Relaxed surfaces of CsSeH (Pnna)

Miller indices refer to the conventional cell with roughly a = 6.1 Å, b = 18.9 Å, c = 6.2 Å. A slab's termination, or an adsorbate's site, needn't be the most stable one. Unless it was free, the lattice is the bulk crystal's, which may come from another functional.

A (001) slab (16 Cs, 16 H and 16 Se atoms), relaxed in r2SCAN:
48
Lattice="6.0368 0 0 0 19.0016 0 0 0 27.4994" pbc="T T F"
H 0.993 2.366 7.914
H 2.025 16.636 7.914
Cs 4.528 4.707 9.243
Se 1.477 7.118 9.164
Cs 4.528 9.501 9.189
Se 1.541 11.883 9.164
Cs 4.527 14.294 9.243
Cs 4.528 0 9.272
Se 1.544 2.369 9.277
Se 1.475 16.633 9.277
H 0.595 7.138 10.349
H 2.423 11.864 10.349
H 3.499 7.126 11.196
H 5.557 11.876 11.196
Cs 1.509 0 12.178
Se 4.583 2.367 12.213
Cs 1.513 4.752 12.23
Cs 1.505 14.25 12.23
Se 4.472 16.635 12.213
Se 4.53 7.118 12.262
Cs 1.509 9.501 12.282
Se 4.525 11.883 12.262
H 3.553 2.359 13.277
H 5.502 16.642 13.277
H 0.535 2.359 14.222
H 2.484 16.642 14.222
Se 1.511 7.118 15.238
Cs 4.528 9.501 15.218
Se 1.507 11.883 15.238
Cs 4.528 0 15.322
Se 1.565 2.367 15.286
Cs 4.532 4.752 15.27
Cs 4.524 14.25 15.27
Se 1.454 16.635 15.286
H 0.48 7.126 16.303
H 2.538 11.876 16.303
H 3.614 7.138 17.15
H 5.441 11.864 17.15
Cs 1.509 0 18.227
Se 4.562 2.369 18.223
Se 4.493 16.633 18.223
Cs 1.51 4.707 18.257
Se 4.495 7.118 18.335
Cs 1.509 9.501 18.31
Se 4.56 11.883 18.335
Cs 1.509 14.294 18.257
H 4.012 2.366 19.585
H 5.043 16.636 19.585

A (001) slab (16 Cs, 16 H and 16 Se atoms), relaxed in r2SCAN:
48
Lattice="6.0368 0 0 0 19.0016 0 0 0 28.5692" pbc="T T F"
Se 4.61 16.296 8.125
Cs 1.469 0.172 8.153
Se 4.499 2.157 8.295
Cs 1.587 14.39 8.336
H 3.459 2.252 9.337
H 5.417 16.567 9.33
H 2.548 16.702 10.236
H 0.613 2.412 10.284
Cs 4.51 4.688 10.891
Se 1.515 11.916 10.973
Se 1.448 7.162 11.141
Cs 4.487 9.465 11.171
Se 1.526 16.641 11.304
Cs 4.557 0.073 11.358
Se 1.528 2.293 11.44
Cs 4.554 14.397 11.496
H 2.39 12.04 12.155
H 0.545 7.156 12.31
H 3.502 7.085 13.122
H 5.523 11.867 13.142
Cs 1.487 4.765 14.111
Se 4.502 7.159 14.214
Cs 1.499 9.501 14.244
Se 4.489 11.878 14.2
Cs 1.52 0 14.325
Se 4.566 2.377 14.369
Se 4.554 16.66 14.355
Cs 1.531 14.266 14.458
H 3.533 2.366 15.428
H 5.553 16.586 15.448
H 2.473 16.657 16.259
H 0.629 2.539 16.414
Cs 4.502 4.896 17.074
Se 1.491 11.794 17.129
Cs 4.498 9.574 17.212
Se 1.492 7.14 17.266
Se 1.571 16.663 17.428
Cs 4.568 18.966 17.398
Se 1.504 2.415 17.596
Cs 4.545 14.189 17.679
H 0.47 7.201 18.333
H 2.405 11.913 18.285
H 3.638 7.066 19.239
H 5.597 11.753 19.232
Cs 1.431 4.889 20.233
Se 4.556 11.658 20.275
Se 4.446 6.796 20.444
Cs 1.549 9.673 20.417

A (100) slab (16 Cs, 16 H and 16 Se atoms), relaxed in r2SCAN:
48
Lattice="6.056 0 0 0 19.0016 0 0 0 27.4377" pbc="T T F"
H 0.955 11.864 7.935
H 2.073 16.638 7.935
Se 1.556 2.365 9.144
Se 1.472 7.136 9.144
Cs 4.569 0.034 9.216
Cs 4.542 4.75 9.19
Cs 4.515 9.467 9.216
Cs 4.542 14.251 9.243
Se 1.578 11.889 9.265
Se 1.45 16.613 9.265
H 2.447 2.354 10.321
H 0.581 7.146 10.321
H 5.546 11.861 11.19
H 3.538 16.642 11.19
Se 4.614 2.378 12.187
Cs 1.514 4.75 12.178
Se 4.47 7.123 12.187
Cs 1.551 9.506 12.202
Cs 1.514 14.251 12.22
Cs 1.477 18.996 12.202
Se 4.514 11.878 12.253
Se 4.57 16.624 12.253
H 3.538 2.365 13.203
H 5.546 7.135 13.203
H 0.51 11.866 14.235
H 2.518 16.636 14.235
Cs 4.579 0.005 15.236
Se 1.486 2.377 15.185
Cs 4.542 4.75 15.218
Se 1.542 7.124 15.185
Cs 4.505 9.495 15.236
Se 1.586 11.879 15.25
Cs 4.542 14.251 15.26
Se 1.442 16.624 15.25
H 2.518 2.36 16.247
H 0.51 7.141 16.247
H 5.475 11.855 17.116
H 3.609 16.647 17.116
Se 4.606 2.388 18.173
Cs 1.514 4.75 18.195
Se 4.478 7.113 18.173
Cs 1.541 9.535 18.222
Cs 1.514 14.251 18.248
Cs 1.487 18.967 18.222
Se 4.584 11.866 18.293
Se 4.5 16.636 18.293
H 3.983 2.363 19.503
H 5.101 7.138 19.503

A (141) slab (32 Cs, 32 H and 32 Se atoms), relaxed in r2SCAN:
96
Lattice="8.5509 0 0 -0.0542 25.5642 0 0 0 28.0457" pbc="T T F"
H 6.402 4.392 7.918
H 6.354 23.566 7.917
H 3.535 3.991 9.219
Se 6.347 10.321 9.21
H 0.655 10.379 9.197
Se 6.331 16.707 9.211
H 0.638 16.77 9.201
H 3.49 23.129 9.194
Cs 8.538 0.816 9.301
Se 2.058 3.974 9.27
Se 6.391 3.952 9.318
Cs -0.013 7.212 9.338
Cs 4.199 7.279 9.296
Se 2.13 10.379 9.287
Cs -0.026 13.597 9.338
Cs 4.187 13.603 9.27
Se 2.114 16.756 9.274
Cs 4.207 19.919 9.333
Cs 8.491 19.986 9.297
Se 2.013 23.142 9.253
Se 6.351 23.12 9.316
Cs 4.25 0.812 9.365
H 6.411 9.54 10.461
H 6.386 15.927 10.463
H 2.102 2.115 11.382
H 2.07 21.274 11.351
Cs 4.273 4.286 12.432
Cs 8.517 4.314 12.404
Se 2.108 7.543 12.403
Cs -0.014 10.689 12.427
Cs 4.228 10.7 12.425
Se 2.099 13.937 12.398
H 4.948 13.892 12.428
Cs -0.008 17.057 12.44
Cs 4.178 17.088 12.41
H 7.783 20.248 12.444
Se 2.084 20.264 12.44
Se 6.303 20.259 12.435
Cs 4.201 23.449 12.412
Cs 8.499 23.462 12.42
Se 2.123 1.084 12.451
Se 6.349 1.091 12.458
H 7.829 1.09 12.464
H 4.961 7.491 12.45
Se 6.44 7.471 12.476
Se 6.427 13.859 12.452
H 2.136 6.524 13.476
H 2.119 12.936 13.489
H 6.35 18.349 14.557
H 6.333 24.761 14.569
Cs 0.007 1.406 15.642
Cs 4.251 1.434 15.614
H 0.695 4.631 15.581
Se 2.175 4.63 15.588
Se 6.401 4.637 15.595
Cs 4.268 7.835 15.633
Cs 8.522 7.823 15.625
H 0.687 11.036 15.601
Se 2.166 11.025 15.61
Se 6.386 11.02 15.606
Cs 4.291 14.197 15.636
Cs 8.477 14.228 15.605
Se 6.37 17.348 15.647
Se 2.043 17.426 15.593
H 3.522 17.393 15.618
Cs 4.241 20.584 15.621
Cs 8.484 20.595 15.618
Se 6.362 23.741 15.643
Se 2.029 23.814 15.57
H 3.508 23.793 15.595
H 6.421 3.606 16.664
H 6.4 10.01 16.695
H 2.083 15.358 17.583
H 2.059 21.745 17.585
Se 2.132 1.769 18.727
Cs 4.274 4.909 18.68
Cs 8.536 4.904 18.745
Se 2.119 8.164 18.73
Cs -0.022 11.299 18.748
Cs 4.262 11.366 18.713
Cs 8.496 17.688 18.708
Cs 4.271 24.005 18.749
Cs 8.482 24.072 18.708
H 4.989 1.729 18.827
Se 6.466 1.746 18.776
Se 6.456 8.142 18.793
Se 6.356 14.528 18.772
H 7.832 14.514 18.845
Se 2.138 14.577 18.835
Cs 4.283 17.682 18.776
Se 6.339 20.906 18.759
H 7.815 20.905 18.848
Se 2.123 20.964 18.836
H 4.979 8.155 18.851
H 2.122 1.328 20.128
H 2.115 7.719 20.129

A (011) slab (32 Cs, 32 H and 32 Se atoms), relaxed in r2SCAN:
96
Lattice="12.0736 0 0 0 19.9433 0 0 0 27.9201" pbc="T T F"
Cs 7.474 3.069 8.344
Cs 10.636 13.041 8.344
Se 4.629 0.925 8.886
Se 10.366 1.01 8.888
Se 1.408 10.897 8.886
Se 7.744 10.981 8.888
Cs 4.523 8.814 9.503
Cs 1.514 18.785 9.503
Cs 10.605 8.57 9.627
Cs 7.506 18.541 9.627
H 3.622 1.333 9.882
H 2.414 11.304 9.882
H 9.46 1.201 10.042
H 8.651 11.173 10.042
Se 7.506 6.281 10.091
Se 10.604 16.252 10.091
Se 1.494 6.362 10.338
Se 4.543 16.334 10.338
H 0.669 1.635 10.758
H 5.368 11.607 10.758
H 6.469 1.484 10.873
H 11.642 11.456 10.873
Cs 4.323 4.038 11.122
Cs 10.753 3.996 11.115
Cs 1.714 14.009 11.122
Cs 7.357 13.967 11.115
H 6.586 6.512 11.223
H 11.525 16.484 11.223
H 0.603 6.718 11.462
H 5.434 16.689 11.462
Se 1.541 1.772 11.94
Se 7.501 1.836 11.881
Se 4.496 11.743 11.94
Se 10.609 11.807 11.881
H 9.542 6.896 12.191
H 3.539 6.962 12.2
H 2.498 16.934 12.2
H 8.568 16.868 12.191
Cs 7.52 9.545 12.501
Cs 10.59 19.517 12.501
Cs 1.535 9.535 12.553
Cs 4.502 19.506 12.553
Se 4.589 7.253 13.205
Se 10.538 7.252 13.226
Se 1.448 17.225 13.205
Se 7.573 17.223 13.226
Cs 7.541 4.954 13.883
Cs 10.57 14.926 13.883
Cs 1.504 5.017 14.037
Cs 4.533 14.989 14.037
Se 4.501 2.72 14.694
Se 10.626 2.718 14.715
Se 1.536 12.692 14.694
Se 7.484 12.69 14.715
Cs 1.484 0.427 15.42
Cs 7.572 0.437 15.367
Cs 4.553 10.398 15.42
Cs 10.539 10.409 15.367
H 9.576 3.01 15.72
H 3.506 3.075 15.729
H 2.531 13.047 15.729
H 8.535 12.981 15.72
Se 1.464 8.136 16.039
Se 7.578 8.2 15.98
Se 4.572 18.108 16.039
Se 10.532 18.172 15.98
H 6.64 3.254 16.458
H 11.471 13.226 16.458
H 0.549 3.459 16.697
H 5.488 13.431 16.697
Cs 10.36 5.934 16.798
Cs 4.716 5.976 16.805
Cs 1.32 15.948 16.805
Cs 7.75 15.906 16.798
H 0.432 8.488 17.047
H 5.605 18.459 17.047
H 6.706 8.337 17.162
H 11.405 18.308 17.162
Se 7.53 3.609 17.582
Se 10.58 13.581 17.582
Se 1.469 3.691 17.829
Se 4.568 13.663 17.829
H 3.423 8.77 17.878
H 2.614 18.742 17.878
H 9.659 8.639 18.038
H 8.451 18.611 18.038
Cs 4.568 1.402 18.293
Cs 1.469 11.374 18.293
Cs 10.56 1.158 18.418
Cs 7.551 11.13 18.418
Se 4.329 8.962 19.033
Se 10.665 9.047 19.034
Se 1.707 18.934 19.033
Se 7.445 19.018 19.034
Cs 1.437 6.902 19.576
Cs 4.599 16.874 19.576

A (010) slab (8 Cs, 8 H and 8 Se atoms), relaxed in r2SCAN:
24
Lattice="6.0368 0 0 0 6.056 0 0 0 35.3816" pbc="T T F"
Cs 1.549 1.592 8.688
H 3.784 0.386 10.508
H 0.318 5.362 10.483
Se 4.565 1.636 10.56
Se 1.562 4.572 10.559
Cs 4.516 4.539 12.918
Cs 1.516 1.505 12.969
Se 4.562 1.473 15.317
H 3.532 2.535 15.326
H 0.504 3.52 15.323
Se 1.539 4.578 15.317
Cs 1.51 1.478 17.695
Cs 4.527 4.578 17.687
Se 4.497 1.478 20.064
H 5.532 2.536 20.058
H 2.505 3.521 20.056
Se 1.474 4.583 20.065
Cs 4.521 4.551 22.412
Cs 1.52 1.517 22.464
Se 4.474 1.484 24.823
Se 1.471 4.42 24.821
H 5.718 0.694 24.899
H 2.253 5.67 24.873
Cs 4.488 4.464 26.693

A (001) slab (24 Cs, 24 H and 24 Se atoms), relaxed in r2SCAN with the first 28 atoms held:
72
Lattice="6.0368 0 0 0 19.0016 0 0 0 33.5554" pbc="T T F"
H 3.526 2.368 13.253
H 5.529 16.634 13.253
H 0.508 2.368 14.246
H 2.51 16.634 14.246
Se 1.545 7.125 15.225
Cs 4.528 9.501 15.229
Se 1.474 11.877 15.225
Cs 4.528 0 15.299
Se 1.545 2.376 15.302
Cs 4.527 4.75 15.264
Cs 4.528 14.251 15.264
Se 1.474 16.626 15.302
H 0.508 7.133 16.281
H 2.51 11.869 16.281
H 3.526 7.133 17.274
H 5.529 11.869 17.274
Cs 1.509 0 18.257
Se 4.563 2.376 18.253
Cs 1.509 4.75 18.292
Se 4.563 7.125 18.33
Cs 1.509 9.501 18.327
Se 4.492 11.877 18.33
Cs 1.509 14.251 18.292
Se 4.492 16.626 18.253
H 3.526 2.368 19.309
H 5.529 16.634 19.309
H 0.508 2.368 20.302
H 2.51 16.634 20.302
H 0.993 2.366 7.922
H 2.025 16.636 7.922
Cs 4.526 4.704 9.235
Se 1.476 7.115 9.167
Cs 4.528 9.501 9.181
Se 1.542 11.887 9.167
Cs 4.529 14.297 9.235
Cs 4.528 0 9.269
Se 1.543 2.366 9.284
Se 1.476 16.635 9.284
H 0.59 7.132 10.348
H 2.429 11.87 10.348
H 3.504 7.128 11.192
H 5.552 11.874 11.192
Cs 1.509 0 12.184
Se 4.572 2.372 12.206
Cs 1.508 4.752 12.227
Cs 1.511 14.249 12.227
Se 4.484 16.63 12.206
Se 4.528 7.122 12.264
Cs 1.509 9.501 12.268
Se 4.527 11.88 12.264
Se 1.553 2.372 21.349
Cs 4.526 4.752 21.328
Se 1.51 7.122 21.292
Cs 4.528 9.501 21.287
Se 1.509 11.88 21.292
Cs 4.529 14.249 21.328
Se 1.465 16.63 21.349
Cs 4.528 0 21.371
H 0.485 7.128 22.363
H 2.533 11.874 22.363
H 3.608 7.132 23.207
H 5.447 11.87 23.207
Cs 1.509 0 24.287
Se 4.561 2.366 24.272
Cs 1.508 4.704 24.32
Cs 1.51 14.297 24.32
Se 4.494 16.635 24.272
Se 4.494 7.115 24.388
Cs 1.509 9.501 24.375
Se 4.561 11.887 24.388
H 4.012 2.366 25.633
H 5.044 16.636 25.633

A (100) slab (24 Cs, 24 H and 24 Se atoms), relaxed in r2SCAN with the first 28 atoms held:
72
Lattice="6.056 0 0 0 19.0016 0 0 0 33.4745" pbc="T T F"
H 3.524 2.368 13.211
H 5.56 7.133 13.211
H 0.496 11.869 14.227
H 2.532 16.634 14.227
Cs 4.577 0 15.228
Se 1.475 2.376 15.193
Cs 4.542 4.75 15.228
Se 1.553 7.125 15.193
Cs 4.507 9.501 15.228
Cs 4.542 14.251 15.228
Se 1.553 11.877 15.263
Se 1.475 16.626 15.263
H 2.532 2.368 16.229
H 0.496 7.133 16.229
H 5.56 11.869 17.245
H 3.524 16.634 17.245
Cs 1.479 0 18.246
Se 4.581 2.376 18.211
Cs 1.514 4.75 18.247
Se 4.503 7.125 18.211
Cs 1.549 9.501 18.246
Cs 1.514 14.251 18.246
Se 4.503 11.877 18.282
Se 4.581 16.626 18.282
H 3.524 2.368 19.248
H 5.56 7.133 19.248
H 0.496 11.869 20.264
H 2.532 16.634 20.264
H 0.935 11.854 7.941
H 2.093 16.649 7.941
Cs 4.568 0.046 9.219
Se 1.555 2.366 9.153
Cs 4.542 4.75 9.202
Se 1.473 7.134 9.153
Cs 4.516 9.455 9.219
Cs 4.542 14.251 9.232
Se 1.58 11.883 9.26
Se 1.448 16.62 9.26
H 2.444 2.367 10.332
H 0.584 7.134 10.332
H 5.541 11.861 11.178
H 3.543 16.641 11.178
Cs 1.476 0.001 12.205
Se 4.604 2.376 12.198
Cs 1.514 4.75 12.197
Se 4.48 7.125 12.198
Cs 1.552 9.499 12.205
Se 4.511 11.879 12.242
Cs 1.514 14.251 12.21
Se 4.573 16.624 12.242
Se 1.483 2.378 21.233
Se 1.545 7.123 21.233
Cs 4.58 -0.001 21.269
Cs 4.542 4.75 21.264
Cs 4.504 9.502 21.269
Se 1.576 11.877 21.277
Cs 4.542 14.251 21.277
Se 1.452 16.626 21.277
H 2.513 2.36 22.297
H 0.515 7.14 22.297
H 5.472 11.867 23.143
H 3.612 16.635 23.143
Se 4.608 2.382 24.214
Cs 1.514 4.75 24.242
Se 4.476 7.119 24.214
Cs 1.54 9.546 24.256
Se 4.583 11.867 24.322
Cs 1.514 14.251 24.273
Se 4.501 16.635 24.322
Cs 1.488 18.956 24.256
H 3.963 2.353 25.534
H 5.121 7.148 25.534
